Relaxed crystal structures

Cu3SbS3 (P213), relaxed in r2SCAN+rVV10:
{"group": "P2_13", "cell": {"a": 8.338}, "sites": [["Sb", "4a", 0.2741, 0.2741, 0.2741], ["Cu", "4a", 0.4562, 0.4562, 0.4562], ["Cu", "4a", 0.6933, 0.6933, 0.6933], ["Cu", "4a", 0.9658, 0.9658, 0.9658], ["S", "12b", 0.3729, -0.0046, 0.2521]]}

NaCu3S2 (Fd-3m), relaxed in r2SCAN+rVV10:
{"group": "Fd-3m", "origin": 2, "cell": {"a": 11.729}, "sites": [["Na", "16d", 0.5, 0.5, 0.5], ["Cu", "48f", 0.2834, 0.125, 0.125], ["S", "32e", 0.257, 0.257, 0.257]]}

KCu3S2 (Fd-3m), relaxed in r2SCAN+rVV10:
{"group": "Fd-3m", "origin": 2, "cell": {"a": 12.515}, "sites": [["K", "16d", 0.5, 0.5, 0.5], ["Cu", "48f", 0.2724, 0.125, 0.125], ["S", "32e", 0.248, 0.248, 0.248]]}

Cu4Hf3S8 (P4332), relaxed in r2SCAN+rVV10:
{"group": "P4_332", "cell": {"a": 10.494}, "sites": [["Cu", "8c", 1.0015, 1.0015, 1.0015], ["Cu", "8c", 0.5594, 0.5594, 0.5594], ["Hf", "12d", 0.125, 0.3773, 0.8727], ["S", "8c", 0.3764, 0.3764, 0.3764], ["S", "24e", 0.1112, 0.1402, 0.3812]]}

NaCu3S2 (R32), no spin, relaxed in r2SCAN+rVV10:
{"group": "R32", "cell": {"a": 8.393, "c": 19.618}, "sites": [["Na", "3a", 0, 0, 0], ["Na", "9e", 0.5028, 0, 0.5], ["Cu", "18f", 0.0983, 0.8907, 0.4407], ["Cu", "18f", 0.9509, 0.1513, 0.3243], ["S", "6c", 0, 0, 0.2424], ["S", "18f", 0.8341, 0.1814, 0.4208]]}

NaCu3S2 (I-42d), relaxed in r2SCAN+rVV10:
{"group": "I-42d", "cell": {"a": 8.232, "c": 11.803}, "sites": [["Na", "8d", 0.0095, 0.25, 0.125], ["Cu", "8c", 0, 0, 0.3371], ["Cu", "16e", 0.1231, 0.6922, 0.7299], ["S", "16e", 0.0179, 0.2381, 0.8816]]}

NaCu3S2 (I-42d), relaxed in r2SCAN:
{"group": "I-42d", "cell": {"a": 8.315, "c": 11.892}, "sites": [["Na", "8d", 0.0093, 0.25, 0.125], ["Cu", "8c", 0, 0, 0.3389], ["Cu", "16e", 0.1215, 0.6917, 0.7301], ["S", "16e", 0.0194, 0.2405, 0.8806]]}

CuSn2S4 (P4332), relaxed in r2SCAN+rVV10:
{"group": "P4_332", "cell": {"a": 10.576}, "sites": [["Cu", "8c", 0.9941, 0.9941, 0.9941], ["Sn", "4b", 0.625, 0.625, 0.625], ["Sn", "12d", 0.125, 0.3725, 0.8775], ["S", "8c", 0.3806, 0.3806, 0.3806], ["S", "24e", 0.12, 0.1381, 0.38]]}

Cu2CdSn3S8 (P4332), no spin, relaxed in r2SCAN+rVV10:
{"group": "P4_332", "cell": {"a": 10.474}, "sites": [["Cu", "8c", 0.9958, 0.9958, 0.9958], ["Cd", "4b", 0.625, 0.625, 0.625], ["Sn", "12d", 0.125, 0.3712, 0.8788], ["S", "8c", 0.3802, 0.3802, 0.3802], ["S", "24e", 0.1212, 0.1297, 0.3796]]}

K3CuS2 (I4132), relaxed in r2SCAN:
{"group": "I4_132", "cell": {"a": 11.37}, "sites": [["Cu", "8a", 0.125, 0.125, 0.125], ["K", "24f", 0.3769, 0, 0.25], ["S", "16e", 0.2349, 0.2349, 0.2349]]}

K3CuS2 (R-3c), relaxed in r2SCAN+rVV10:
{"group": "R-3c", "cell": {"a": 8.541, "c": 16.973}, "sites": [["K", "18e", 0.2798, 0, 0.25], ["Cu", "6b", 0, 0, 0], ["S", "12c", 0, 0, 0.1248]]}

Cu4Zr3S8 (P4332), no spin, relaxed in r2SCAN+rVV10:
{"group": "P4_332", "cell": {"a": 10.545}, "sites": [["Cu", "8c", 1.001, 1.001, 1.001], ["Cu", "8c", 0.5598, 0.5598, 0.5598], ["Zr", "12d", 0.125, 0.3764, 0.8736], ["S", "8c", 0.376, 0.376, 0.376], ["S", "24e", 0.1135, 0.1383, 0.3801]]}

NaCu5S3 (P6322), relaxed in r2SCAN+rVV10:
{"group": "P6_322", "cell": {"a": 6.804, "c": 7.058}, "sites": [["Na", "2b", 0, 0, 0.25], ["Cu", "4f", "1/3", "2/3", 0.0533], ["Cu", "6h", 0.5332, 0.0664, 0.25], ["S", "6g", 0.3212, 0, 0]]}
